Relaxed structures from a DFT study of gaseous NH2; name: amino radical

They can include metastable forms and fragments. An ion may have rearranged or come apart. Learned potentials proposed many of the starting structures.

The cation of NH2 (2 H and 1 N atoms, charge +1, triplet), relaxed in ωB97X-D3(BJ):
3
pbc="F F F"
N 0.15 -0.051 0.013
H -0.303 -0.784 -0.564
H 0.153 0.835 0.552

The anion of NH2 (2 H and 1 N atoms, charge -1, singlet), relaxed in ωB97X-D3(BJ):
3
pbc="F F F"
N 0.141 0.075 0.397
H -0.339 0.717 -0.246
H 0.199 -0.792 -0.152
